Relaxed surfaces of In2MgSnN4 (Pmn21)

Miller indices refer to the conventional cell with roughly a = 7.0 Å, b = 6.0 Å, c = 5.6 Å. A slab's termination, or an adsorbate's site, needn't be the most stable one. Unless it was free, the lattice is the bulk crystal's, which may come from another functional.

A (010) slab (8 In, 4 Mg, 16 N and 4 Sn atoms), relaxed in r2SCAN+rVV10:
32
Lattice="5.5908 0 0 0 6.9687 0 0 0 24.3252" pbc="T T F"
N 3.415 1.75 7.215
N 3.415 5.219 7.215
In 5.443 1.746 7.427
In 5.443 5.223 7.427
Sn 2.832 0 8.059
Mg 2.809 3.484 8.09
N 0.762 0 8.181
N 0.745 3.484 8.245
N 3.521 0 10.065
N 3.534 3.484 10.127
Mg 0.017 0 10.198
Sn 0.004 3.484 10.218
In 2.825 1.724 11.111
N 0.65 1.754 11.127
N 0.65 5.215 11.127
In 2.825 5.244 11.111
N 3.445 1.73 13.198
In 0.03 1.76 13.214
In 0.03 5.209 13.214
N 3.445 5.238 13.198
Sn 2.8 0 14.108
Mg 2.812 3.484 14.127
N 0.739 0 14.198
N 0.726 3.484 14.26
N 3.541 0 16.08
N 3.557 3.484 16.144
Mg 0.014 0 16.235
Sn 0.036 3.484 16.266
In 2.647 1.738 16.898
In 2.647 5.23 16.898
N 0.619 1.735 17.111
N 0.619 5.234 17.111

A (110) slab (12 In, 6 Mg, 24 N and 6 Sn atoms), relaxed in r2SCAN+rVV10:
48
Lattice="5.5908 0 0 0 9.2016 0 0 0 27.2169" pbc="T T F"
N 0.746 2.023 7.154
Mg 2.717 1.841 7.311
N 3.439 9.188 7.582
In 5.487 0.218 7.706
N 0.642 5.221 8.328
In 2.702 5.188 8.529
Sn 0.035 3.285 8.574
N 3.539 3.264 8.58
Sn 2.8 8.535 9.392
N 0.735 8.543 9.463
In 0.009 6.574 9.838
N 3.44 6.616 9.877
N 0.623 2.594 10.491
In 2.796 2.57 10.55
N 3.513 0.582 10.901
Mg 0.016 0.639 10.962
Mg 2.804 5.919 11.771
N 0.717 5.956 11.79
In 0.012 3.938 12.054
N 3.425 3.943 12.097
N 0.631 9.14 12.836
In 2.802 9.178 12.835
N 3.522 7.197 13.238
Sn 0.001 7.212 13.254
N 0.727 3.29 13.979
Sn 2.796 3.275 13.963
In 0.006 1.309 14.382
N 3.427 1.347 14.381
N 0.63 6.544 15.12
In 2.808 6.549 15.163
N 3.513 4.531 15.427
Mg 0.008 4.568 15.446
Mg 2.811 0.646 16.255
N 0.717 0.704 16.316
In 0.001 7.917 16.666
N 3.418 7.893 16.726
N 0.645 3.871 17.339
In 2.804 3.913 17.379
N 3.53 1.944 17.754
Sn 0.005 1.952 17.825
N 0.743 7.223 18.636
Sn 2.83 7.202 18.643
In 5.498 5.299 18.687
N 3.437 5.265 18.888
In 2.691 1.068 19.51
N 0.643 1.299 19.635
Mg 5.512 8.646 19.906
N 3.541 8.463 20.063

A (230) slab (24 In, 12 Mg, 48 N and 12 Sn atoms), relaxed in r2SCAN+rVV10:
96
Lattice="5.5908 0 0 0 24.1141 0 0 0 26.4762" pbc="T T F"
N 0.758 2.537 7.124
N 3.452 0.469 7.199
In 5.492 0.667 7.347
Mg 2.725 2.324 7.255
Sn 0.042 3.53 8.738
N 3.547 3.514 8.745
N 0.643 5.485 8.811
N 3.436 9.613 8.847
Sn 2.839 23.501 8.805
N 0.75 11.693 8.918
N 0.767 23.573 8.895
In 2.702 5.415 9
In 5.482 9.812 9.022
Mg 2.72 11.484 9.021
N 3.428 21.571 9.015
In 5.46 21.702 9.182
N 3.518 0.429 10.537
In 2.81 2.44 10.536
N 0.634 2.5 10.496
In 0.01 6.558 10.531
N 0.733 8.569 10.543
Sn 2.799 8.581 10.473
Mg 0.028 0.501 10.631
N 3.44 6.603 10.568
Sn 0.033 12.623 10.57
N 3.538 12.602 10.564
Mg 2.811 20.52 10.642
N 0.64 14.571 10.719
N 3.409 18.553 10.752
N 0.74 20.595 10.779
In 2.703 14.498 10.901
In 5.446 18.68 10.944
N 3.51 9.496 12.206
In 0.03 3.538 12.283
N 3.435 3.534 12.315
Mg 2.803 5.54 12.273
N 0.715 5.584 12.322
Mg 0.012 9.543 12.259
N 0.621 11.554 12.314
In 2.83 23.572 12.323
In 2.803 11.518 12.36
Sn 2.803 17.597 12.43
N 3.528 21.542 12.415
N 0.645 23.554 12.351
In 0.004 15.564 12.485
N 3.437 15.615 12.517
N 0.738 17.576 12.503
Sn 0.005 21.596 12.486
Sn 2.8 2.492 13.99
Sn 0.008 6.491 14.046
N 3.534 6.512 13.974
N 0.642 8.473 13.959
In 2.8 8.524 13.991
N 3.441 0.534 14.125
N 0.733 2.546 14.061
In 0.008 12.57 14.116
In 0.034 0.516 14.153
N 3.416 12.534 14.162
Mg 2.807 14.545 14.217
Mg 0.008 18.548 14.203
N 3.511 18.504 14.154
In 2.825 20.55 14.193
N 0.639 20.554 14.161
N 0.715 14.592 14.27
In 2.651 5.408 15.532
In 5.498 9.59 15.575
N 3.536 3.493 15.697
N 0.613 5.535 15.724
Mg 0.016 3.568 15.834
N 3.435 9.517 15.757
Mg 2.823 23.588 15.845
N 0.743 11.486 15.913
Sn 2.829 11.465 15.907
N 3.528 15.519 15.933
N 0.644 17.486 15.908
In 2.805 17.53 15.945
In 0.015 21.648 15.94
N 0.723 23.659 15.939
Sn 0.004 15.507 16.003
N 3.429 21.588 15.98
In 2.664 2.386 17.294
N 0.633 2.517 17.461
Mg 5.516 12.605 17.455
In 2.687 14.276 17.454
In 5.498 18.673 17.476
N 3.562 0.515 17.582
N 3.546 12.396 17.558
N 0.64 14.475 17.629
Sn 0.044 0.587 17.671
N 3.438 18.603 17.665
N 0.751 20.574 17.731
Sn 2.837 20.558 17.738
In 2.696 23.421 19.129
Mg 5.521 21.765 19.221
N 0.657 23.619 19.277
N 3.553 21.551 19.352

A (100) slab (8 In, 4 Mg, 16 N and 4 Sn atoms), relaxed in r2SCAN+rVV10 with the first 16 atoms held:
32
Lattice="5.5908 0 0 0 6.009 0 0 0 26.5515" pbc="T T F"
N 3.506 0.934 10.654
Mg 0.005 0.99 10.654
N 0.718 5.037 10.654
Sn 2.788 5.011 10.654
N 0.624 1.955 12.413
In 2.795 1.988 12.39
In 5.59 4.021 12.403
N 3.419 4.054 12.38
N 3.514 0.972 14.139
Sn 5.583 0.998 14.139
Mg 2.8 5.019 14.139
N 0.711 5.075 14.139
N 0.624 1.955 15.864
In 2.795 1.988 15.887
In 5.59 4.021 15.875
N 3.419 4.054 15.897
N 0.748 5.022 7.14
N 3.524 0.962 7.155
Mg 2.729 5.128 7.304
Sn 5.48 0.788 7.379
N 0.652 1.961 8.889
In 2.816 1.992 8.871
In 0.01 4.003 8.871
N 3.431 4.051 8.926
N 3.521 0.931 17.642
N 0.727 5.044 17.639
Sn 2.794 5.017 17.64
Mg 0.01 0.978 17.681
In 2.652 2.093 19.216
In 5.515 3.833 19.214
N 3.447 4.043 19.327
N 0.625 1.912 19.41

A (120) slab (16 In, 8 Mg, 32 N and 8 Sn atoms), relaxed in r2SCAN+rVV10:
64
Lattice="5.5908 0 0 0 15.1775 0 0 0 26.273" pbc="T T F"
N 3.45 0.836 7.198
In 5.489 1.013 7.37
N 0.756 2.896 7.394
Mg 2.723 2.668 7.494
N 3.427 12.8 8.614
Sn 2.838 14.74 8.657
In 5.458 12.909 8.797
N 0.766 14.802 8.756
Sn 0.039 3.671 9.122
N 3.545 3.653 9.126
N 0.64 5.602 9.444
In 2.701 5.506 9.62
N 3.408 9.589 9.948
Mg 2.81 11.552 10.095
In 5.445 9.69 10.155
N 0.739 11.611 10.241
N 3.518 0.374 10.507
Mg 0.026 0.434 10.61
N 0.633 2.433 10.739
In 2.809 2.367 10.771
In 0.005 6.399 11.305
N 3.438 6.449 11.345
Sn 2.802 8.426 11.489
N 0.737 8.399 11.561
N 3.527 12.343 11.982
Sn 0.003 12.388 12.06
N 0.644 14.347 12.185
In 2.828 14.367 12.158
In 0.028 3.216 12.651
N 3.434 3.21 12.681
Mg 2.803 5.199 12.905
N 0.717 5.237 12.965
N 3.513 9.12 13.308
Mg 0.007 9.158 13.368
N 0.638 11.147 13.592
In 2.823 11.141 13.622
N 3.439 0.01 14.088
In 0.033 15.168 14.115
Sn 2.798 1.969 14.213
N 0.732 2.014 14.291
N 3.533 5.958 14.712
Sn 0.006 5.931 14.784
N 0.643 7.908 14.928
In 2.8 7.958 14.968
N 3.428 11.924 15.534
In 0.013 11.99 15.502
Mg 2.822 13.923 15.663
N 0.722 13.983 15.766
N 3.535 2.746 16.032
In 2.65 4.667 16.118
Mg 0.014 2.805 16.178
N 0.613 4.768 16.325
In 5.496 8.851 16.653
N 3.435 8.755 16.829
N 0.749 10.704 17.147
Sn 2.835 10.686 17.151
In 2.663 1.448 17.476
N 3.561 14.733 17.517
Sn 0.042 14.795 17.616
N 0.632 1.557 17.659
Mg 5.519 11.689 18.779
N 3.551 11.461 18.879
In 2.694 13.344 18.903
N 0.655 13.521 19.075

A (210) slab (16 In, 8 Mg, 32 N and 8 Sn atoms), relaxed in r2SCAN+rVV10:
64
Lattice="5.5908 0 0 0 13.8922 0 0 0 24.4638" pbc="T T F"
N 0.765 0.935 7.23
N 0.689 7.847 7.238
N 0.629 11.251 7.207
N 0.624 4.287 7.261
Mg 2.727 0.865 7.429
In 2.639 11.299 7.412
In 2.67 4.318 7.458
Sn 2.625 7.84 7.49
Mg 0.014 9.577 8.111
In 0.055 13.052 8.097
Sn 0.042 2.538 8.167
N 3.551 2.574 8.194
In 0.011 6.086 8.168
N 3.45 6.124 8.231
N 3.543 9.503 8.175
N 3.479 13.059 8.27
N 0.631 2.574 10.2
N 0.714 6.137 10.246
N 0.633 9.498 10.199
Sn 2.795 13.039 10.25
N 0.739 13.068 10.232
In 2.791 2.571 10.266
Mg 2.797 6.082 10.296
In 2.793 9.561 10.271
N 3.534 0.809 11.213
Mg 0.03 0.85 11.208
In 0.012 4.35 11.209
Sn 0.005 7.811 11.207
N 3.522 7.786 11.209
In 0.029 11.314 11.197
N 3.449 11.341 11.239
N 3.428 4.367 11.272
N 0.654 0.803 13.225
N 0.633 7.778 13.192
In 2.824 0.831 13.267
Sn 2.801 4.333 13.257
N 0.727 4.358 13.255
In 2.807 7.795 13.255
N 0.738 11.335 13.251
Mg 2.825 11.294 13.256
In 5.588 2.583 14.193
N 3.509 6.008 14.217
Mg 0.001 6.062 14.167
In 5.587 9.574 14.197
Sn 0 12.998 14.214
N 3.534 12.968 14.232
N 3.428 2.647 14.265
N 3.426 9.57 14.264
N 0.655 6.021 16.233
N 0.684 12.978 16.194
N 0.748 2.641 16.289
In 2.806 6.059 16.296
N 0.756 9.57 16.269
Sn 2.837 9.606 16.296
Mg 2.809 2.568 16.353
In 2.851 12.985 16.367
Sn 5.421 4.305 16.974
In 5.465 7.827 17.005
Mg 5.523 11.28 17.035
In 5.434 0.846 17.052
N 3.484 4.297 17.226
N 3.419 7.858 17.203
N 3.56 11.209 17.234
N 3.424 0.894 17.257
